Relaxed crystal structures

Pd3Au8 (C2/m), relaxed in r2SCAN:
{"group": "C2/m", "cell": {"a": 9.023, "b": 4.088, "c": 10.351, "beta": 105.21}, "sites": [["Pd", "2a", 0, 0, 0], ["Pd", "4i", 0.0924, 0, 0.6355], ["Au", "4i", 0.1801, 0, 0.2733], ["Au", "4i", 0.2734, 0, 0.9089], ["Au", "4i", 0.3654, 0, 0.5447], ["Au", "4i", 0.4532, 0, 0.1826]]}

TiPdAu3 (Cm), relaxed in r2SCAN:
{"group": "Im", "cell": {"a": 6.435, "b": 3.924, "c": 6.469, "beta": 90.62}, "sites": [["Ti", "2a", 0, 0, 0], ["Pd", "2a", 0.2157, 0, 0.3991], ["Au", "2a", 0.7989, 0, 0.6047], ["Au", "2a", 0.6063, 0, 0.2036], ["Au", "2a", 0.4053, 0, 0.7948]]}

VPdAu3 (Cm), relaxed in r2SCAN:
{"group": "Im", "cell": {"a": 6.441, "b": 3.954, "c": 6.414, "beta": 90.33}, "sites": [["V", "2a", 0, 0, 0], ["Pd", "2a", 0.2109, 0, 0.3964], ["Au", "2a", 0.7982, 0, 0.6047], ["Au", "2a", 0.6047, 0, 0.2011], ["Au", "2a", 0.4027, 0, 0.7944]]}

Ti2PdAu3In2 (P-4m2), relaxed in r2SCAN:
{"group": "P-4m2", "cell": {"a": 4.575, "c": 6.726}, "sites": [["Pd", "1a", 0, 0, 0], ["Au", "1b", 0.5, 0.5, 0], ["Au", "1c", 0.5, 0.5, 0.5], ["Au", "1d", 0, 0, 0.5], ["Ti", "2g", 0, 0.5, 0.247], ["In", "2g", 0, 0.5, 0.7569]]}

CoPd2Au6Zn9 (P-31m), relaxed in r2SCAN:
{"group": "P-31m", "cell": {"a": 7.579, "c": 5.386}, "sites": [["Co", "1a", 0, 0, 0], ["Pd", "2c", "1/3", "2/3", 0], ["Au", "6k", 0.3362, 0, 0.3195], ["Zn", "1b", 0, 0, 0.5], ["Zn", "2d", "1/3", "2/3", 0.5], ["Zn", "6k", 0.3273, 0, 0.8329]]}

Mg9CoPd2Au6 (P-31m), relaxed in r2SCAN:
{"group": "P-31m", "cell": {"a": 7.895, "c": 5.602}, "sites": [["Co", "1a", 0, 0, 0], ["Pd", "2c", "1/3", "2/3", 0], ["Au", "6k", 0.3324, 0, 0.3186], ["Mg", "1b", 0, 0, 0.5], ["Mg", "2d", "1/3", "2/3", 0.5], ["Mg", "6k", 0.3332, 0, 0.8313]]}

CoPd2Au6Cd9 (C2/m), relaxed in r2SCAN:
{"group": "C2/m", "cell": {"a": 8.134, "b": 13.868, "c": 5.786, "beta": 91.68}, "sites": [["Co", "2a", 0, 0, 0], ["Pd", "4g", 0, 0.3231, 0], ["Au", "4i", 0.345, 0, 0.6385], ["Au", "8j", 0.1691, 0.1607, 0.2941], ["Cd", "2c", 0, 0, 0.5], ["Cd", "4h", 0, 0.3235, 0.5], ["Cd", "4i", 0.3406, 0, 0.1321], ["Cd", "8j", 0.1725, 0.1624, 0.8093]]}

CoPd2Au4Zn5 (P4/mmm), relaxed in r2SCAN:
{"group": "P4/mmm", "cell": {"a": 3.05, "c": 19.064}, "sites": [["Co", "1a", 0, 0, 0], ["Zn", "2h", 0.5, 0.5, 0.0694], ["Pd", "2g", 0, 0, 0.1499], ["Zn", "2h", 0.5, 0.5, 0.2272], ["Au", "2g", 0, 0, 0.3106], ["Au", "2h", 0.5, 0.5, 0.4162], ["Zn", "1b", 0, 0, 0.5]]}

CoPdAu6 (Fm-3m), relaxed in PBEsol:
{"group": "Fm-3m", "cell": {"a": 8}, "sites": [["Co", "4a", 0, 0, 0], ["Pd", "4b", 0.5, 0.5, 0.5], ["Au", "24d", 0, 0.25, 0.25]]}

NiPdAu3 (Cm), relaxed in PBEsol:
{"group": "Im", "cell": {"a": 6.271, "b": 3.916, "c": 6.199, "beta": 89.52}, "sites": [["Ni", "2a", 0, 0, 0], ["Pd", "2a", 0.203, 0, 0.3982], ["Au", "2a", 0.798, 0, 0.6051], ["Au", "2a", 0.6017, 0, 0.2044], ["Au", "2a", 0.4002, 0, 0.7919]]}

NiPd2Au2 (C2/m), relaxed in r2SCAN:
{"group": "I2/m", "cell": {"a": 6.306, "b": 3.952, "c": 6.128, "beta": 89.41}, "sites": [["Ni", "2a", 0, 0, 0], ["Pd", "4i", 0.1992, 0, 0.3944], ["Au", "4i", 0.5986, 0, 0.2074]]}

NiPd4Au6 (C2/m), relaxed in r2SCAN:
{"group": "C2/m", "cell": {"a": 8.967, "b": 3.983, "c": 10.2, "beta": 104.97}, "sites": [["Ni", "2a", 0, 0, 0], ["Au", "4i", 0.0907, 0, 0.636], ["Au", "4i", 0.1799, 0, 0.2696], ["Au", "4i", 0.2722, 0, 0.912], ["Pd", "4i", 0.3643, 0, 0.5477], ["Pd", "4i", 0.4578, 0, 0.1739]]}

NiPd4Au6 (C2/m), relaxed in PBEsol:
{"group": "C2/m", "cell": {"a": 8.87, "b": 3.936, "c": 10.127, "beta": 105.19}, "sites": [["Ni", "2a", 0, 0, 0], ["Au", "4i", 0.091, 0, 0.6363], ["Au", "4i", 0.1787, 0, 0.2686], ["Au", "4i", 0.2744, 0, 0.9127], ["Pd", "4i", 0.3638, 0, 0.5468], ["Pd", "4i", 0.4563, 0, 0.1756]]}

NiPd3Au7 (Cm), relaxed in PBEsol:
{"group": "Cm", "cell": {"a": 8.816, "b": 3.989, "c": 10.229, "beta": 105.91}, "sites": [["Ni", "2a", 0, 0, 0], ["Au", "2a", 0.0881, 0, 0.6407], ["Au", "2a", 0.9074, 0, 0.3631], ["Au", "2a", 0.1783, 0, 0.2652], ["Au", "2a", 0.8202, 0, 0.7365], ["Au", "2a", 0.2736, 0, 0.9151], ["Au", "2a", 0.7258, 0, 0.0868], ["Pd", "2a", 0.3614, 0, 0.5493], ["Au", "2a", 0.6351, 0, 0.4554], ["Pd", "2a", 0.4564, 0, 0.1763], ["Pd", "2a", 0.5421, 0, 0.8253]]}

NiPd4Au6 (C2/m), relaxed in OFR2:
{"group": "C2/m", "cell": {"a": 8.906, "b": 3.945, "c": 10.144, "beta": 105.05}, "sites": [["Ni", "2a", 0, 0, 0], ["Au", "4i", 0.0909, 0, 0.6362], ["Au", "4i", 0.1792, 0, 0.2689], ["Au", "4i", 0.2733, 0, 0.9124], ["Pd", "4i", 0.364, 0, 0.5473], ["Pd", "4i", 0.4572, 0, 0.1744]]}

NiPd3Au6 (C2/m), relaxed in r2SCAN:
{"group": "C2/m", "cell": {"a": 8.959, "b": 3.968, "c": 9.064, "beta": 90.03}, "sites": [["Ni", "2a", 0, 0, 0], ["Au", "4i", 0.3003, 0, 0.0958], ["Pd", "4i", 0.596, 0, 0.1908], ["Au", "4i", 0.902, 0, 0.2937], ["Au", "4i", 0.1984, 0, 0.3978], ["Pd", "2d", 0, 0.5, 0.5]]}

NiPd3Au7 (Cm), relaxed in r2SCAN:
{"group": "Cm", "cell": {"a": 8.923, "b": 4.026, "c": 10.31, "beta": 105.48}, "sites": [["Ni", "2a", 0, 0, 0], ["Au", "2a", 0.0872, 0, 0.6409], ["Au", "2a", 0.9077, 0, 0.3636], ["Au", "2a", 0.1797, 0, 0.2659], ["Au", "2a", 0.8187, 0, 0.7359], ["Au", "2a", 0.2711, 0, 0.9145], ["Au", "2a", 0.7286, 0, 0.0876], ["Pd", "2a", 0.361, 0, 0.55], ["Au", "2a", 0.6345, 0, 0.4549], ["Pd", "2a", 0.4581, 0, 0.1743], ["Pd", "2a", 0.5407, 0, 0.8278]]}
